Relaxed structures from a DFT study of these cases:
- tricarbonyl(trimethylenemethane)ruthenium adsorbed on a full inhibitor layer of ethanol (bound by EtOH → C2H5O* + ½ H2; 6.7 per nm²) on bare W(110)
- the reaction Ru(tmm)(CO)3 → C7H5O3Ru* + H* (by C-H scission; Ru(tmm)(CO)3 = tricarbonyl(trimethylenemethane)ruthenium) at a full inhibitor layer of ethanol (bound by EtOH → C2H5O* + ½ H2; 6.7 per nm²) on bare W(110)
- the reaction [C2H5O]* + Ru(tmm)(CO)3 → [C2H5O]Ru(tmm)(CO)2* + CO (Ru(tmm)(CO)3 = tricarbonyl(trimethylenemethane)ruthenium) at a full inhibitor layer of ethanol (bound by EtOH → C2H5O* + ½ H2; 6.7 per nm²) on bare W(110)
- tricarbonyl(trimethylenemethane)ruthenium adsorbed on a full inhibitor layer of ethanol (bound by EtOH → C2H5O* + ½ H2; 6.7 per nm²), less one molecule per cell, on bare W(110)
- the reaction Ru(tmm)(CO)3 → C7H5O3Ru* + H* (by C-H scission; Ru(tmm)(CO)3 = tricarbonyl(trimethylenemethane)ruthenium) at a full inhibitor layer of ethanol (bound by EtOH → C2H5O* + ½ H2; 6.7 per nm²), less one molecule per cell, on bare W(110)
- the reaction Ru(tmm)(CO)3 → Ru(tmm)(CO)3* (between the inhibitors; Ru(tmm)(CO)3 = tricarbonyl(trimethylenemethane)ruthenium) at a full inhibitor layer of ethanol (bound by EtOH → C2H5O* + ½ H2; 6.7 per nm²), less one molecule per cell, on bare W(110)
- the reaction [C2H5O]* + Ru(tmm)(CO)3 → [C2H5O]Ru(tmm)(CO)2* + CO (Ru(tmm)(CO)3 = tricarbonyl(trimethylenemethane)ruthenium) at a full inhibitor layer of ethanol (bound by EtOH → C2H5O* + ½ H2; 6.7 per nm²), less one molecule per cell, on bare W(110)

They can include metastable forms and reference structures, such as a clean host or a free molecule. Learned potentials proposed many of the starting structures, and made any amorphous part.

A slab (C27H56O13RuW84), relaxed in r2SCAN+rVV10 with the first 42 atoms held:
181
Lattice="12.9382 0 0 -5.9863 11.47 0 0 0 30" pbc="T T F"
W 3.862 0.273 6
W 11.586 0.819 6
W 6.373 1.365 6
W 1.159 1.912 6
W 8.883 2.458 6
W 3.669 3.004 6
W -1.545 3.55 6
W 6.179 4.096 6
W 0.965 4.643 6
W 8.69 5.189 6
W 3.476 5.735 6
W -1.738 6.281 6
W 5.986 6.827 6
W 0.772 7.374 6
W 8.497 7.92 6
W 3.283 8.466 6
W -1.931 9.012 6
W 5.793 9.558 6
W 0.579 10.104 6
W -4.635 10.651 6
W 3.09 11.197 6
W 0 0 8.235
W 7.724 0.546 8.235
W 2.51 1.092 8.235
W 10.235 1.639 8.235
W 5.021 2.185 8.235
W -0.193 2.731 8.235
W 7.531 3.277 8.235
W 2.317 3.823 8.235
W 10.042 4.37 8.235
W 4.828 4.916 8.235
W -0.386 5.462 8.235
W 7.338 6.008 8.235
W 2.124 6.554 8.235
W -3.09 7.101 8.235
W 4.635 7.647 8.235
W -0.579 8.193 8.235
W 7.145 8.739 8.235
W 1.931 9.285 8.235
W -3.283 9.832 8.235
W 4.441 10.378 8.235
W -0.772 10.924 8.235
W 8.889 2.466 10.447
W 3.863 0.271 10.486
W 11.579 0.81 10.479
W 6.376 1.379 10.463
W 1.157 1.914 10.47
W 3.665 3.011 10.498
W -1.547 3.548 10.475
W 6.194 4.108 10.455
W 0.96 4.644 10.481
W 8.698 5.2 10.478
W 3.484 5.751 10.486
W -1.731 6.294 10.466
W 5.991 6.837 10.474
W 0.765 7.377 10.47
W 8.504 7.913 10.479
W 3.283 8.465 10.466
W -1.93 9.011 10.481
W 5.772 9.529 10.523
W 0.57 10.091 10.463
W -4.637 10.646 10.465
W 3.089 11.185 10.477
W 7.713 0.574 12.522
W 10.045 4.379 12.549
W 0.064 0.05 12.623
W 2.422 1.027 12.648
W 5.11 2.21 12.644
W -0.276 2.696 12.634
W 4.818 4.933 12.596
W 2.18 6.518 12.59
W 7.122 8.686 12.621
W -3.197 9.848 12.643
W 10.241 1.667 12.69
W 7.492 3.288 12.685
W 2.344 3.752 12.705
W -0.347 5.464 12.686
W 7.348 6.033 12.657
W -3.076 7.118 12.696
W -0.532 8.141 12.65
W 1.917 9.303 12.681
W 4.29 10.377 12.693
W -0.804 10.961 12.68
W 4.651 7.697 12.881
O 3.137 5.185 14.073
O 6.668 10.116 14.169
O 10.242 0.29 14.312
O 5.057 0.897 14.304
O 2.591 2.335 14.297
O -0.067 4.052 14.303
O 7.319 4.655 14.347
O -3.408 8.552 14.329
O 0.673 8.791 14.342
O 4.745 7.736 14.815
H 8.322 0.002 15.014
H 6.876 1.407 15.122
H -1.954 3.868 15.094
H 1.144 6.941 15.115
H 0.898 1.65 15.228
H 9.191 4.491 15.2
H -1.582 8.831 15.247
H -4.688 10.834 15.25
C 9.342 0.165 15.407
C -0.91 3.856 15.441
C 8.205 4.919 15.435
H 6.705 7.756 15.419
C 7.316 10.298 15.439
C 5.863 1.127 15.455
C 1.861 2.097 15.506
C 3.131 5.247 15.516
H 8.346 6 15.509
H 5.908 6.217 15.548
C 0.911 7.955 15.475
C -2.646 8.81 15.507
H 5.143 4.51 15.636
H 9.187 2.275 15.69
C 5.755 7.286 15.697
H 3.049 0.358 15.848
H -0.726 2.853 15.838
H 2.119 4.991 15.838
H 3.332 6.286 15.77
H 2.946 8.559 15.82
H 7.577 9.317 15.837
H 0.202 10.511 15.765
H 3.918 3.292 15.882
H -2.903 9.812 15.863
H 12.207 0.578 16.034
H 5.458 1.998 15.977
H 1.652 3.055 15.989
H -0.8 5.899 16.049
H -0.031 7.879 16.031
H 3.612 10.724 15.954
C 4.169 4.323 16.09
H -2.715 6.784 16.216
C 9.395 1.387 16.291
C -0.092 11.383 16.35
C 2.628 1.177 16.43
C 2.006 8.484 16.369
C 6.439 11.047 16.406
C -0.685 4.912 16.494
H 5.494 10.527 16.548
H 7.375 3.323 16.629
C -2.932 7.787 16.582
C 7.68 4.363 16.743
H 10.377 1.503 16.753
H 1.75 9.456 16.787
H -1.067 11.19 16.799
H 3.449 1.686 16.936
H 0.309 4.839 16.941
H -3.98 7.822 16.894
H 8.646 1.317 17.084
H 6.824 4.931 17.109
C 5.421 7.579 17.146
H 6.619 0.057 17.156
H 1.962 0.773 17.195
H 4.251 4.466 17.171
H 2.151 7.792 17.205
H -1.423 4.802 17.294
H 5.193 8.634 17.294
H 6.94 11.117 17.375
H 8.465 4.41 17.502
H 4.56 7.002 17.488
H -2.305 7.979 17.457
H 6.274 7.319 17.778
O 0.119 2.397 18.357
O 3.797 10.465 18.694
C -0.652 1.942 19.071
C 4.293 11.315 19.278
O 8.862 3.279 20.02
C 9.694 2.5 20.122
Ru 11.081 1.206 20.357
H 0.67 0.175 21.204
H 6.364 10.311 21.333
C 6.592 11.367 21.394
H 0.133 2.455 21.984
C -0.884 2.126 22.156
C 10.405 0.374 22.327
C 11.789 0.724 22.253
H 4.142 10.798 22.288
H 11.416 2.816 22.694
H 9.73 1.025 22.868

A slab (C27H56O13RuW84), relaxed in r2SCAN+rVV10 with the first 42 atoms held:
181
Lattice="12.9382 0 0 -5.9863 11.47 0 0 0 30" pbc="T T F"
W 3.862 0.273 6
W 11.586 0.819 6
W 6.373 1.365 6
W 1.159 1.912 6
W 8.883 2.458 6
W 3.669 3.004 6
W -1.545 3.55 6
W 6.179 4.096 6
W 0.965 4.643 6
W 8.69 5.189 6
W 3.476 5.735 6
W -1.738 6.281 6
W 5.986 6.827 6
W 0.772 7.374 6
W 8.497 7.92 6
W 3.283 8.466 6
W -1.931 9.012 6
W 5.793 9.558 6
W 0.579 10.104 6
W -4.635 10.651 6
W 3.09 11.197 6
W 0 0 8.235
W 7.724 0.546 8.235
W 2.51 1.092 8.235
W 10.235 1.639 8.235
W 5.021 2.185 8.235
W -0.193 2.731 8.235
W 7.531 3.277 8.235
W 2.317 3.823 8.235
W 10.042 4.37 8.235
W 4.828 4.916 8.235
W -0.386 5.462 8.235
W 7.338 6.008 8.235
W 2.124 6.554 8.235
W -3.09 7.101 8.235
W 4.635 7.647 8.235
W -0.579 8.193 8.235
W 7.145 8.739 8.235
W 1.931 9.285 8.235
W -3.283 9.832 8.235
W 4.441 10.378 8.235
W -0.772 10.924 8.235
W 6.204 4.119 10.448
W 3.845 0.265 10.451
W 11.581 0.81 10.484
W 6.38 1.382 10.47
W 1.154 1.912 10.467
W 8.88 2.454 10.471
W 3.659 3.01 10.477
W -1.549 3.543 10.476
W 0.96 4.64 10.482
W 8.701 5.202 10.477
W 3.487 5.751 10.485
W -1.732 6.289 10.464
W 5.996 6.843 10.47
W 0.767 7.371 10.462
W 8.509 7.918 10.49
W 3.291 8.462 10.454
W -1.928 9.01 10.479
W 5.778 9.534 10.52
W 0.576 10.107 10.477
W -4.634 10.651 10.482
W 3.086 11.2 10.492
W 5.027 2.254 12.524
W 0.082 0.053 12.644
W -0.245 2.676 12.628
W 10.051 4.376 12.554
W 4.833 4.988 12.593
W 2.206 6.514 12.592
W -0.503 8.108 12.648
W 7.118 8.696 12.631
W 1.954 9.249 12.634
W -0.789 10.938 12.635
W 7.64 0.64 12.66
W 2.484 1.026 12.671
W 10.217 1.666 12.695
W 7.477 3.316 12.697
W 2.355 3.726 12.741
W -0.331 5.456 12.676
W 7.355 6.045 12.661
W -3.057 7.115 12.702
W -3.151 9.853 12.666
W 4.286 10.387 12.665
W 4.673 7.718 12.898
O 3.158 5.172 14.075
O 6.832 10.105 14.219
O 6.392 0.073 14.305
O 10.299 0.275 14.303
O 2.708 2.313 14.345
O 0.036 4.049 14.282
O -3.294 8.542 14.338
O 0.702 8.777 14.292
O 7.333 4.659 14.363
O 4.732 7.744 14.831
H 5.073 1.462 15.079
H -1.828 3.959 15.137
H 1.289 6.964 15.073
H 9.228 4.445 15.154
H -1.464 8.889 15.232
H 2.484 11.374 15.2
C 6.045 1.005 15.329
H 1.02 1.586 15.26
H 6.79 1.81 15.343
H -4.526 10.889 15.26
C -0.781 3.839 15.444
C 8.266 4.916 15.413
C 0.966 7.958 15.425
C 9.501 0.145 15.482
C 1.965 2.067 15.546
C 3.194 5.22 15.52
H 8.447 5.993 15.454
C -2.516 8.769 15.513
C 7.525 10.28 15.459
H 5.253 4.617 15.598
H 6.056 6.356 15.559
H 6.628 8.002 15.554
H 9.277 2.261 15.676
C 5.747 7.386 15.749
H -0.663 2.799 15.761
H 4.121 3.306 15.839
H 3.348 6.266 15.778
H 2.934 8.707 15.818
H 7.875 9.305 15.802
H 2.207 4.912 15.868
H -2.835 9.721 15.949
H 3.188 0.355 15.976
H 1.721 3.023 16.01
H 0.018 7.805 15.953
H 3.893 10.757 16.041
C 4.3 4.352 16.059
H -2.446 6.694 16.055
H 12.293 0.435 16.165
H -0.438 5.816 16.199
C 9.554 1.412 16.305
C 1.986 8.578 16.342
C 2.747 1.2 16.508
C -2.706 7.65 16.511
C 6.632 10.916 16.491
C -0.445 4.791 16.567
H -0.697 10.941 16.646
C 5.977 0.319 16.675
H 10.553 1.593 16.707
H 7.462 3.371 16.7
H 1.64 9.542 16.709
H 5.748 10.302 16.655
C 7.774 4.415 16.756
H -3.744 7.599 16.853
H 3.549 1.753 16.993
H 0.521 4.572 17.024
H 0.975 11.423 16.968
H 8.852 1.354 17.141
H 4.386 4.484 17.141
H 6.932 5.004 17.121
C 5.307 7.557 17.191
H 2.153 7.925 17.204
H 2.085 0.818 17.287
H -1.207 4.712 17.349
H 5.636 1.022 17.439
H -2.065 7.807 17.383
H 4.91 8.555 17.37
H 7.165 11.008 17.441
H 8.582 4.489 17.488
H 4.537 6.838 17.474
H 6.167 7.407 17.852
O 0.09 2.234 18.439
O 3.665 10.431 18.696
C -0.711 1.815 19.14
C 4.17 11.265 19.295
O 8.817 3.27 19.992
C 9.623 2.468 20.12
Ru 10.963 1.132 20.399
H 0.48 0.013 21.334
H 6.123 10.197 21.425
C 6.387 11.245 21.49
H 0.003 2.315 22.085
C -1.031 2.026 22.223
C 10.189 0.338 22.346
C 11.588 0.635 22.319
H 3.89 10.772 22.302
H 11.277 2.742 22.736
H 9.522 1.016 22.861

A slab (C20H50O10W84), relaxed in r2SCAN+rVV10 with the first 42 atoms held:
164
Lattice="12.9382 0 0 -5.9863 11.47 0 0 0 25" pbc="T T F"
W 3.862 0.273 6
W 11.586 0.819 6
W 6.373 1.365 6
W 1.159 1.912 6
W 8.883 2.458 6
W 3.669 3.004 6
W -1.545 3.55 6
W 6.179 4.096 6
W 0.965 4.643 6
W 8.69 5.189 6
W 3.476 5.735 6
W -1.738 6.281 6
W 5.986 6.827 6
W 0.772 7.374 6
W 8.497 7.92 6
W 3.283 8.466 6
W -1.931 9.012 6
W 5.793 9.558 6
W 0.579 10.104 6
W -4.635 10.651 6
W 3.09 11.197 6
W 0 0 8.235
W 7.724 0.546 8.235
W 2.51 1.092 8.235
W 10.235 1.639 8.235
W 5.021 2.185 8.235
W -0.193 2.731 8.235
W 7.531 3.277 8.235
W 2.317 3.823 8.235
W 10.042 4.37 8.235
W 4.828 4.916 8.235
W -0.386 5.462 8.235
W 7.338 6.008 8.235
W 2.124 6.554 8.235
W -3.09 7.101 8.235
W 4.635 7.647 8.235
W -0.579 8.193 8.235
W 7.145 8.739 8.235
W 1.931 9.285 8.235
W -3.283 9.832 8.235
W 4.441 10.378 8.235
W -0.772 10.924 8.235
W 3.285 8.455 10.445
W 3.842 0.256 10.457
W 11.577 0.812 10.463
W 6.374 1.368 10.465
W 1.155 1.903 10.46
W 8.874 2.449 10.474
W 3.663 2.999 10.47
W -1.528 3.578 10.472
W 6.202 4.114 10.451
W 0.974 4.645 10.463
W 8.698 5.203 10.473
W 3.491 5.744 10.494
W -1.734 6.299 10.465
W 5.994 6.839 10.476
W 0.754 7.356 10.471
W 8.502 7.923 10.488
W -1.937 9.014 10.492
W 5.775 9.534 10.504
W 0.577 10.114 10.486
W -4.635 10.652 10.493
W 3.079 11.194 10.496
W 5.038 2.223 12.516
W 10.227 1.704 12.616
W -0.232 2.681 12.551
W 10.069 4.41 12.559
W 4.827 4.95 12.612
W 2.186 6.492 12.586
W -0.506 8.137 12.638
W 7.09 8.719 12.635
W 1.914 9.203 12.631
W 4.283 10.368 12.615
W 0.025 0.032 12.657
W 7.669 0.646 12.744
W 2.475 1.033 12.698
W 7.473 3.314 12.684
W 2.321 3.699 12.688
W 7.353 6.057 12.665
W -3.106 7.125 12.694
W -3.163 9.851 12.692
W -0.764 10.95 12.664
W -0.384 5.439 12.862
W 4.652 7.71 12.896
O 3.129 5.129 14.049
O 9.493 0.397 14.075
O 7.33 4.658 14.343
O 0.801 8.735 14.339
O 6.781 10.13 14.263
O 6.399 0.013 14.362
O 2.376 2.342 14.406
O -3.156 8.439 14.363
O -0.295 5.207 14.793
O 4.643 7.692 14.833
H 5.645 1.854 14.946
H 0.554 1.567 15.014
H 9.224 4.306 15.066
H 1.121 6.881 15.208
H -1.587 7.525 15.325
H 2.455 8.052 15.347
H -4.499 10.849 15.271
C 6.015 0.909 15.395
C 1.309 2.295 15.36
H 0.816 3.273 15.366
C 8.295 4.805 15.386
C 1.37 7.932 15.39
C -2.209 8.42 15.442
H -1.546 9.284 15.352
C 9.666 0.6 15.49
H 5.218 4.482 15.514
C 3.151 5.079 15.498
H 8.524 5.872 15.506
C 7.57 10.201 15.46
H -1.56 3.846 15.641
H 5.975 6.34 15.628
H 7.96 9.202 15.645
H 4.076 0.069 15.717
H 10.728 0.792 15.656
H 4.077 3.157 15.742
H 6.473 8.015 15.687
H 9.107 1.505 15.752
H 2.168 4.733 15.821
C -1.2 4.874 15.816
H -2.08 5.529 15.756
H 3.284 6.108 15.823
C 5.611 7.356 15.809
H 3.732 9.966 15.893
H 6.915 1.176 15.962
C 4.273 4.199 15.983
H 2.132 10.699 15.983
C 3.183 10.853 16.22
C 4.971 0.306 16.3
H 12.454 0.257 16.52
H 7.493 3.171 16.538
C 6.759 10.684 16.636
C 7.806 4.206 16.686
H 2.261 0.953 16.765
C 1.781 1.932 16.752
H -3.678 7.637 16.825
C 0.879 8.337 16.765
C -2.899 8.404 16.794
H 5.86 10.083 16.756
H -0.646 10.864 16.773
H -0.18 8.132 16.903
H -3.348 9.369 17.033
H 1.051 9.394 16.958
H 4.704 1.022 17.082
H 2.487 2.665 17.144
H 4.384 4.303 17.067
H 6.961 4.764 17.094
C -0.564 4.986 17.188
C 5.066 7.485 17.222
H 0.294 4.319 17.286
H 3.301 10.971 17.3
H 0.922 1.898 17.426
H 8.614 4.221 17.423
H -0.228 6.004 17.382
H 4.607 8.462 17.38
H 4.318 6.725 17.45
H 1.434 7.766 17.517
H -2.174 8.175 17.579
H 7.353 10.603 17.551
H 5.884 7.375 17.939
H -1.293 4.714 17.956

A slab (C27H56O13RuW84), relaxed in r2SCAN+rVV10 with the first 42 atoms held:
181
Lattice="12.9382 0 0 -5.9863 11.47 0 0 0 30" pbc="T T F"
W 3.862 0.273 6
W 11.586 0.819 6
W 6.373 1.365 6
W 1.159 1.912 6
W 8.883 2.458 6
W 3.669 3.004 6
W -1.545 3.55 6
W 6.179 4.096 6
W 0.965 4.643 6
W 8.69 5.189 6
W 3.476 5.735 6
W -1.738 6.281 6
W 5.986 6.827 6
W 0.772 7.374 6
W 8.497 7.92 6
W 3.283 8.466 6
W -1.931 9.012 6
W 5.793 9.558 6
W 0.579 10.104 6
W -4.635 10.651 6
W 3.09 11.197 6
W 0 0 8.235
W 7.724 0.546 8.235
W 2.51 1.092 8.235
W 10.235 1.639 8.235
W 5.021 2.185 8.235
W -0.193 2.731 8.235
W 7.531 3.277 8.235
W 2.317 3.823 8.235
W 10.042 4.37 8.235
W 4.828 4.916 8.235
W -0.386 5.462 8.235
W 7.338 6.008 8.235
W 2.124 6.554 8.235
W -3.09 7.101 8.235
W 4.635 7.647 8.235
W -0.579 8.193 8.235
W 7.145 8.739 8.235
W 1.931 9.285 8.235
W -3.283 9.832 8.235
W 4.441 10.378 8.235
W -0.772 10.924 8.235
W 6.195 4.113 10.45
W 3.286 8.461 10.428
W 0.57 10.096 10.439
W 3.854 0.259 10.489
W 11.577 0.812 10.486
W 6.374 1.382 10.451
W 1.176 1.904 10.464
W 8.889 2.479 10.487
W 3.667 3.005 10.498
W -1.544 3.552 10.491
W 0.965 4.631 10.475
W 8.7 5.206 10.473
W 3.485 5.739 10.501
W -1.735 6.262 10.492
W 5.98 6.827 10.465
W 0.748 7.358 10.458
W 8.495 7.922 10.47
W -1.943 8.99 10.474
W 5.773 9.532 10.51
W -4.633 10.657 10.491
W 3.085 11.202 10.465
W 0.089 0.028 12.638
W 7.68 0.608 12.578
W 5.07 2.233 12.578
W -0.263 2.722 12.597
W 7.482 3.301 12.648
W 7.314 6.056 12.585
W 2.17 6.546 12.555
W -0.54 8.163 12.633
W 7.092 8.689 12.639
W 1.899 9.29 12.598
W -3.233 9.78 12.645
W 4.271 10.35 12.62
W -0.832 10.899 12.602
W 10.215 1.639 12.742
W 2.32 3.74 12.709
W 10.071 4.359 12.717
W 4.84 4.863 12.693
W -3.066 7.074 12.725
W 2.459 1.055 12.789
W -0.304 5.498 12.846
W 4.636 7.724 12.874
O 3.064 5.236 14.033
H -2.942 5.702 14.009
O 4.49 0.883 14.055
O 6.826 10.141 14.222
O 10.312 0.105 14.304
C 10.961 2.96 14.329
O 6.841 4.904 14.303
O -3.498 8.491 14.324
O 0.682 8.99 14.311
O 2.384 2.443 14.419
H -0.826 3.015 14.453
H 8.064 1.305 14.634
H 1.452 11.045 14.68
O -0.042 5.398 14.775
O 4.586 7.574 14.792
C 8.05 0.335 15.19
H 0.697 1.609 15.23
H 7.395 6.691 15.181
H 5.863 1.707 15.334
H 8.56 5.397 15.284
H 1.112 7.256 15.325
H 2.4 8.447 15.299
H -1.713 8.617 15.338
H -4.517 10.899 15.259
C 4.88 1.228 15.405
C 7.501 5.618 15.389
C 1.32 8.32 15.417
C 3.483 11.359 15.405
C 1.425 2.384 15.478
H 8.356 3.097 15.515
H 0.885 3.333 15.492
C 2.937 5.267 15.478
C -2.785 8.713 15.54
C 7.488 10.357 15.474
H 4.163 1.963 15.742
C 10.538 3.076 15.691
H 4.382 3.709 15.707
H 2.03 4.734 15.73
H 5.236 9.279 15.654
H 3.537 10.309 15.711
H 4.999 5.345 15.772
H 2.824 6.311 15.755
H -0.915 6.967 15.755
H -2.957 9.745 15.835
H -0.596 10.665 15.8
C -0.712 5.905 15.904
C 5.177 8.221 15.892
H 7.75 9.382 15.881
H 12.16 0.517 15.972
H -1.684 5.41 15.978
H 6.211 7.872 15.999
H 7.544 0.572 16.123
C 4.18 4.71 16.076
C 9.193 3.239 16.197
C 4.902 0.029 16.302
H 9.913 0.464 16.267
H -3.163 6.747 16.346
C 6.648 11.136 16.457
H -2.091 11.192 16.579
C -3.234 7.789 16.65
C 2.033 2.11 16.839
H -0.552 2.592 16.755
H 9.092 4.152 16.768
C 7.056 5.315 16.813
C 0.886 8.864 16.763
H 2.482 1.118 16.892
C -1.542 3.006 16.872
H 6.805 4.262 16.95
H -0.189 8.768 16.922
H 1.16 9.912 16.877
H 5.864 10.533 16.909
H 8.673 7.987 16.95
H 2.784 2.85 17.112
H 6.216 5.919 17.142
H 5.443 0.255 17.221
H 4.127 4.691 17.168
C 0.081 5.708 17.187
H 0.993 6.3 17.196
C 4.441 8.029 17.204
H 3.469 8.519 17.198
H 0.331 0.028 17.267
H 0.363 4.666 17.329
H 4.295 6.977 17.449
H -1.526 3.911 17.466
H 7.888 5.548 17.483
H -2.598 7.934 17.528
H 1.248 2.149 17.598
H 1.384 8.31 17.56
Ru 9.796 1.862 17.825
H -0.524 6.013 18.045
H 5.032 8.477 18.007
C 8.149 1.033 18.375
O 7.181 0.623 18.848
C 10.914 0.718 18.892
C 9.633 3.184 19.121
O 11.598 0.117 19.593
O 9.559 3.982 19.946

A slab (C27H56O13RuW84), relaxed in r2SCAN+rVV10 with the first 42 atoms held:
181
Lattice="12.9382 0 0 -5.9863 11.47 0 0 0 30" pbc="T T F"
W 3.862 0.273 6
W 11.586 0.819 6
W 6.373 1.365 6
W 1.159 1.912 6
W 8.883 2.458 6
W 3.669 3.004 6
W -1.545 3.55 6
W 6.179 4.096 6
W 0.965 4.643 6
W 8.69 5.189 6
W 3.476 5.735 6
W -1.738 6.281 6
W 5.986 6.827 6
W 0.772 7.374 6
W 8.497 7.92 6
W 3.283 8.466 6
W -1.931 9.012 6
W 5.793 9.558 6
W 0.579 10.104 6
W -4.635 10.651 6
W 3.09 11.197 6
W 0 0 8.235
W 7.724 0.546 8.235
W 2.51 1.092 8.235
W 10.235 1.639 8.235
W 5.021 2.185 8.235
W -0.193 2.731 8.235
W 7.531 3.277 8.235
W 2.317 3.823 8.235
W 10.042 4.37 8.235
W 4.828 4.916 8.235
W -0.386 5.462 8.235
W 7.338 6.008 8.235
W 2.124 6.554 8.235
W -3.09 7.101 8.235
W 4.635 7.647 8.235
W -0.579 8.193 8.235
W 7.145 8.739 8.235
W 1.931 9.285 8.235
W -3.283 9.832 8.235
W 4.441 10.378 8.235
W -0.772 10.924 8.235
W 3.273 8.453 10.423
W 0.567 10.106 10.448
W 3.077 11.213 10.44
W 3.862 0.271 10.487
W 11.582 0.829 10.481
W 6.378 1.386 10.47
W 1.162 1.89 10.477
W 8.889 2.508 10.462
W 3.671 3.002 10.501
W -1.539 3.564 10.485
W 6.196 4.112 10.465
W 0.966 4.639 10.467
W 8.697 5.212 10.481
W 3.49 5.738 10.491
W -1.737 6.281 10.491
W 5.987 6.83 10.464
W 0.759 7.364 10.469
W 8.502 7.919 10.487
W -1.933 9.01 10.487
W 5.785 9.542 10.497
W -4.64 10.649 10.49
W 7.743 0.6 12.529
W 4.309 10.328 12.506
W -0.238 2.777 12.588
W 4.84 4.903 12.624
W 2.206 6.525 12.558
W -0.494 8.17 12.629
W 7.109 8.684 12.634
W 1.908 9.344 12.62
W -3.185 9.856 12.646
W 2.419 1.031 12.667
W 10.216 1.663 12.709
W 5.116 2.21 12.661
W 7.521 3.312 12.684
W 2.316 3.723 12.698
W 10.115 4.39 12.695
W 7.333 6.054 12.658
W -3.027 7.098 12.732
W -0.821 10.97 12.677
W 0.03 0.004 12.769
W -0.273 5.514 12.847
W 4.663 7.715 12.86
O 11.001 0.106 13.987
O 3.128 5.158 14.035
H -2.868 5.727 13.995
O 5.072 0.876 14.314
O 2.483 2.333 14.349
C 10.978 2.979 14.261
O -3.102 8.521 14.324
O 0.793 8.853 14.311
O 7.111 10.016 14.307
H -0.836 3.135 14.449
O 7.273 4.827 14.381
O 0.053 5.371 14.756
O 4.573 7.81 14.777
H 3.059 10.043 15.045
H 6.908 0.398 15.097
H 0.758 1.518 15.138
H 8.398 2.376 15.199
H -4.109 10.679 15.208
H 2.508 8.272 15.305
H -1.265 8.585 15.254
C 6.043 1.025 15.36
H 6.374 2.068 15.377
C 1.53 2.251 15.421
H 5.282 4.61 15.438
H 1.19 7.129 15.381
C 1.428 8.188 15.429
C 4.81 11.204 15.373
H 8.721 0.251 15.544
H 1.027 3.22 15.496
H 9.019 4.932 15.479
C 3.195 5.102 15.483
C 7.998 5.304 15.542
H 8.05 6.396 15.471
C -2.311 8.791 15.488
C -4.98 10.066 15.472
H 5.427 10.331 15.528
C 10.457 2.862 15.634
H 4.217 3.22 15.629
H -4.653 9.047 15.617
H 6.364 8.157 15.706
H -2.363 9.866 15.689
C 3.389 10.865 15.679
H 2.24 4.719 15.832
H 3.299 6.134 15.814
H 5.774 6.511 15.779
H -0.799 6.908 15.79
C 5.465 7.551 15.844
C 4.363 4.26 15.911
H -1.603 5.361 15.94
C -0.622 5.842 15.905
H 11.156 0.558 15.987
C 9.164 2.545 15.951
H -2.922 6.955 16.45
H 0.07 0.127 16.727
C 5.493 0.633 16.709
H 2.673 0.91 16.656
C 2.15 1.863 16.741
H -0.608 2.74 16.722
C -2.772 8.003 16.703
C 1.019 8.824 16.739
H 1.125 9.906 16.68
H 3.329 10.557 16.724
H -0.92 11.099 16.69
C 7.374 10.571 16.77
H 8.764 2.838 16.949
C 11.283 2.993 16.864
H 7.029 3.866 16.854
C 7.393 4.893 16.874
H 4.731 1.335 17.039
H 4.494 4.327 16.995
H -0.008 8.596 17.021
H 2.847 2.614 17.105
H -3.698 8.386 17.13
H 6.568 5.528 17.192
C 0.152 5.594 17.187
H 1.061 6.192 17.234
C 4.842 7.844 17.196
H 6.569 9.948 17.158
H -1.726 3.98 17.307
H 0.426 4.546 17.301
H 4.51 8.88 17.266
H 6.3 0.642 17.444
H 3.984 7.201 17.402
H 1.364 1.752 17.492
H -2.013 8.055 17.488
H 1.671 8.475 17.544
H -4.756 10.541 17.506
H 8.17 4.956 17.641
H -0.469 5.866 18.045
H 5.58 7.676 17.984
Ru 10.001 1.771 18.115
C 8.68 0.577 18.83
C 11.413 0.771 18.812
O 1.948 11.283 19.261
O 12.258 0.262 19.42
C 9.836 3.064 19.47
O 9.831 3.735 20.408
